Relaxed structures from a DFT study of the ligand transfer Cl* + Zn(C2H5)2 → C2H5* + ZnCl(C2H5), which hands C2H5 to a top Ni atom (originally bonded to 5 Cl) on NiCl2(10-14)

They can include metastable forms and reference structures, such as a clean host or a free molecule. Learned potentials proposed many of the starting structures, and made any amorphous part.

A slab (C2Cl47H5Ni24, net moment 46 μB), relaxed in r2SCAN+rVV10 with the first 18 atoms held:
78
Lattice="12.4831 0 0 -4.6805 11.5724 0 0 0 27.5" pbc="T T F"
Cl 9.55 1.821 6
Cl 6.689 3.749 6
Cl 3.828 5.678 6
Cl 0.968 7.607 6
Cl -1.893 9.536 6
Cl 7.73 11.464 6
Cl 4.924 1.132 6.312
Cl 2.064 3.06 6.312
Cl -0.797 4.989 6.312
Cl 8.825 6.918 6.312
Cl 5.965 8.847 6.312
Cl 3.104 10.775 6.312
Ni 7.295 1.563 6.384
Ni 4.435 3.492 6.384
Ni 1.574 5.42 6.384
Ni -1.287 7.349 6.384
Ni 8.336 9.278 6.384
Ni 5.475 11.207 6.384
Ni 4.869 1.043 8.714
Cl 7.225 1.455 8.701
Ni 1.995 2.967 8.721
Cl 4.352 3.382 8.704
Ni -0.858 4.9 8.73
Cl 1.5 5.308 8.704
Cl 6.415 6.439 8.75
Ni 8.769 6.831 8.72
Cl -1.354 7.242 8.704
Cl 3.555 8.357 8.747
Ni 5.907 8.764 8.714
Cl 8.265 9.175 8.698
Ni 3.047 10.688 8.714
Cl 5.402 11.103 8.701
Cl 2.518 0.639 8.754
Cl -0.351 2.57 8.751
Cl 9.285 4.505 8.775
Cl 0.699 10.282 8.753
Cl 0.106 0.145 11.14
Ni 2.485 0.574 11.138
Cl 4.842 0.974 11.097
Ni -0.429 2.476 11.133
Cl 1.93 2.885 11.127
Cl 6.867 4.049 11.143
Cl -0.886 4.814 11.135
Ni 6.375 6.374 11.138
Cl 8.72 6.792 11.099
Ni 3.508 8.285 11.135
Cl 5.854 8.704 11.107
Ni 0.659 10.219 11.142
Cl 3.01 10.611 11.106
Cl 9.722 2.113 11.235
Ni 9.235 4.447 11.183
Cl 4.008 5.953 11.159
Cl 1.15 7.876 11.168
Cl -1.7 9.809 11.184
Ni 0.228 0.08 13.42
Ni 6.853 3.931 13.45
Ni 3.96 5.835 13.478
Cl 6.292 6.309 13.547
Ni 1.091 7.771 13.486
Ni -1.746 9.724 13.501
Cl 2.548 0.52 13.556
Ni 9.684 1.917 13.641
Cl -0.589 2.199 13.592
Cl 9.132 4.495 13.55
Cl 3.454 8.203 13.556
Cl 0.632 10.129 13.557
Cl 7.48 1.702 13.701
Cl 4.599 3.652 13.866
Cl 1.701 5.579 13.869
Cl -1.162 7.536 13.897
Cl 8.443 9.514 13.916
C 9.768 1.429 15.511
H 8.968 0.703 15.648
H 10.739 0.94 15.625
H 10.396 3.394 16.176
H 8.65 3.119 16.26
C 9.627 2.648 16.379
H 9.722 2.359 17.434

A slab (C2Cl47H5Ni24, net moment 46 μB), relaxed in r2SCAN+rVV10 with the first 18 atoms held:
78
Lattice="12.4831 0 0 -4.6805 11.5724 0 0 0 27.5" pbc="T T F"
Cl 9.55 1.821 6
Cl 6.689 3.749 6
Cl 3.828 5.678 6
Cl 0.968 7.607 6
Cl -1.893 9.536 6
Cl 7.73 11.464 6
Cl 4.924 1.132 6.312
Cl 2.064 3.06 6.312
Cl -0.797 4.989 6.312
Cl 8.825 6.918 6.312
Cl 5.965 8.847 6.312
Cl 3.104 10.775 6.312
Ni 7.295 1.563 6.384
Ni 4.435 3.492 6.384
Ni 1.574 5.42 6.384
Ni -1.287 7.349 6.384
Ni 8.336 9.278 6.384
Ni 5.475 11.207 6.384
Cl 9.27 4.493 8.643
Ni 4.867 1.047 8.719
Cl 7.227 1.454 8.706
Ni 1.999 2.972 8.716
Cl 4.362 3.382 8.704
Ni -0.866 4.896 8.705
Cl 1.497 5.31 8.702
Ni 8.76 6.815 8.708
Cl -1.367 7.239 8.702
Ni 5.903 8.751 8.725
Cl 8.258 9.157 8.708
Ni 3.047 10.687 8.723
Cl 5.402 11.095 8.709
Cl 2.515 0.643 8.756
Cl -0.352 2.568 8.761
Cl 6.408 6.42 8.763
Cl 3.552 8.356 8.762
Cl 0.695 10.29 8.757
Ni 9.207 4.397 10.986
Ni 2.461 0.574 11.142
Cl 4.816 0.975 11.118
Cl 1.957 2.902 11.109
Cl -0.922 4.842 11.095
Cl 8.716 6.706 11.122
Cl 5.852 8.67 11.124
Ni 0.644 10.219 11.143
Cl 2.994 10.614 11.121
Cl 0.103 0.172 11.169
Ni -0.399 2.514 11.152
Cl 6.908 4.001 11.193
Cl 3.996 5.932 11.176
Ni 6.359 6.336 11.156
Cl 1.137 7.88 11.163
Ni 3.501 8.28 11.151
Cl -1.715 9.804 11.157
Cl 9.748 2.158 11.266
Ni 0.026 0.037 13.482
Ni 6.556 3.882 13.456
Ni 3.861 5.816 13.49
Ni 1.05 7.778 13.478
Ni -1.813 9.696 13.472
Cl 2.403 0.464 13.556
Cl -0.361 2.421 13.587
H 10.616 4.583 13.578
Cl 6.271 6.206 13.571
Cl 3.423 8.182 13.562
Cl 0.57 10.126 13.559
Ni 9.855 2.22 13.71
H 8.836 4.545 13.717
Cl 8.418 9.416 13.847
Cl 1.599 5.589 13.863
Cl -1.212 7.511 13.867
Cl 5.589 11.482 13.917
Cl 4.369 3.633 13.961
Cl 7.679 2.043 14.12
C 9.775 4.128 14.1
C 9.883 4.23 15.597
H 9.91 5.294 15.868
H 10.805 3.786 15.976
H 9.032 3.779 16.109

A slab (C2Cl47H5Ni24, net moment 46 μB), relaxed in r2SCAN+rVV10 with the first 18 atoms held:
78
Lattice="12.4831 0 0 -4.6805 11.5724 0 0 0 27.5" pbc="T T F"
Cl 9.55 1.821 6
Cl 6.689 3.749 6
Cl 3.828 5.678 6
Cl 0.968 7.607 6
Cl -1.893 9.536 6
Cl 7.73 11.464 6
Cl 4.924 1.132 6.312
Cl 2.064 3.06 6.312
Cl -0.797 4.989 6.312
Cl 8.825 6.918 6.312
Cl 5.965 8.847 6.312
Cl 3.104 10.775 6.312
Ni 7.295 1.563 6.384
Ni 4.435 3.492 6.384
Ni 1.574 5.42 6.384
Ni -1.287 7.349 6.384
Ni 8.336 9.278 6.384
Ni 5.475 11.207 6.384
Ni 4.869 1.049 8.717
Cl 7.222 1.456 8.698
Ni 1.998 2.971 8.73
Cl 4.357 3.389 8.706
Ni -0.859 4.893 8.726
Cl 1.498 5.31 8.705
Ni 8.769 6.827 8.724
Cl -1.357 7.237 8.706
Ni 5.909 8.759 8.717
Cl 8.266 9.166 8.703
Ni 3.045 10.687 8.707
Cl 5.402 11.098 8.699
Cl 2.525 0.65 8.763
Cl -0.347 2.568 8.751
Cl 9.274 4.505 8.758
Cl 6.417 6.43 8.77
Cl 3.558 8.355 8.755
Cl 0.695 10.286 8.754
Cl 0.121 0.156 11.148
Cl 4.85 0.988 11.106
Cl 9.708 2.087 11.145
Ni -0.44 2.469 11.144
Cl 1.923 2.899 11.139
Cl -0.9 4.803 11.127
Cl 8.729 6.762 11.117
Ni 3.512 8.293 11.14
Cl 5.863 8.706 11.115
Ni 0.655 10.231 11.141
Cl 3.003 10.622 11.094
Ni 2.492 0.595 11.157
Cl 6.864 4.031 11.202
Ni 9.229 4.417 11.156
Cl 4.016 5.964 11.188
Ni 6.381 6.371 11.157
Cl 1.154 7.891 11.181
Cl -1.696 9.827 11.199
H 5.863 11.368 13.131
Ni 0.276 0.115 13.453
Ni 6.822 3.992 13.532
Ni 3.954 5.876 13.503
Ni 1.096 7.797 13.502
Ni -1.721 9.753 13.524
H 4.133 11.241 13.484
Cl 2.559 0.555 13.585
Ni 9.567 2.006 13.586
Cl -0.629 2.236 13.63
Cl 9.199 4.373 13.553
Cl 6.326 6.336 13.568
Cl 3.47 8.241 13.564
Cl 0.643 10.161 13.563
C 9.749 0.103 13.83
Cl 4.571 3.708 13.922
Cl 1.699 5.618 13.906
Cl -1.154 7.566 13.92
Cl 8.486 9.537 13.937
Cl 7.424 1.841 14.076
C 5.363 11.37 15.274
H 5.52 10.29 15.392
H 10.945 0.294 15.645
H 9.211 0.081 15.921

A slab (C2Cl47H5Ni24, net moment 46 μB), relaxed in r2SCAN+rVV10 with the first 18 atoms held:
78
Lattice="12.4831 0 0 -4.6805 11.5724 0 0 0 27.5" pbc="T T F"
Cl 9.55 1.821 6
Cl 6.689 3.749 6
Cl 3.828 5.678 6
Cl 0.968 7.607 6
Cl -1.893 9.536 6
Cl 7.73 11.464 6
Cl 4.924 1.132 6.312
Cl 2.064 3.06 6.312
Cl -0.797 4.989 6.312
Cl 8.825 6.918 6.312
Cl 5.965 8.847 6.312
Cl 3.104 10.775 6.312
Ni 7.295 1.563 6.384
Ni 4.435 3.492 6.384
Ni 1.574 5.42 6.384
Ni -1.287 7.349 6.384
Ni 8.336 9.278 6.384
Ni 5.475 11.207 6.384
Ni 4.869 1.045 8.719
Cl 7.224 1.451 8.703
Cl -0.334 2.576 8.74
Ni 2.001 2.976 8.719
Cl 4.365 3.381 8.703
Cl 9.274 4.512 8.745
Ni -0.86 4.903 8.714
Cl 1.505 5.317 8.698
Ni 8.766 6.825 8.721
Cl -1.361 7.25 8.699
Ni 5.903 8.753 8.717
Cl 8.257 9.171 8.704
Ni 3.048 10.688 8.72
Cl 5.403 11.091 8.704
Cl 2.516 0.643 8.767
Cl 6.412 6.424 8.761
Cl 3.55 8.354 8.75
Cl 0.695 10.285 8.764
Ni 2.481 0.599 11.15
Cl 4.833 0.976 11.116
Cl 9.758 2.118 11.104
Ni -0.43 2.526 11.135
Cl 1.951 2.91 11.114
Cl -0.888 4.86 11.091
Cl 8.713 6.761 11.11
Ni 3.494 8.26 11.128
Cl 5.842 8.68 11.118
Ni 0.647 10.217 11.149
Cl 3.002 10.6 11.124
Cl 0.114 0.178 11.213
Cl 6.884 4.005 11.216
Ni 9.25 4.406 11.152
Cl 4.013 5.923 11.155
Ni 6.376 6.342 11.15
Cl 1.13 7.871 11.156
Cl -1.72 9.825 11.196
H 10.69 0.007 13.373
Ni 0.129 0.18 13.521
Ni 6.875 3.954 13.542
Ni 3.932 5.789 13.469
Ni 1.046 7.733 13.468
Cl 3.413 8.126 13.539
Ni -1.78 9.74 13.51
Cl 2.466 0.544 13.576
Cl -0.466 2.496 13.562
Cl 9.233 4.423 13.551
Cl 6.3 6.291 13.562
Cl 0.601 10.119 13.566
Cl 1.659 5.537 13.838
Ni 9.778 2.153 13.878
Cl 4.603 3.636 13.898
Cl -1.212 7.542 13.883
Cl 8.417 9.571 13.954
Cl 7.593 1.862 14.162
H 3.826 10.77 14.254
C 10.313 0.371 14.37
C 4.665 10.932 14.93
H 11.135 0.539 15.093
H 5.156 9.968 15.097
H 4.265 11.278 15.884
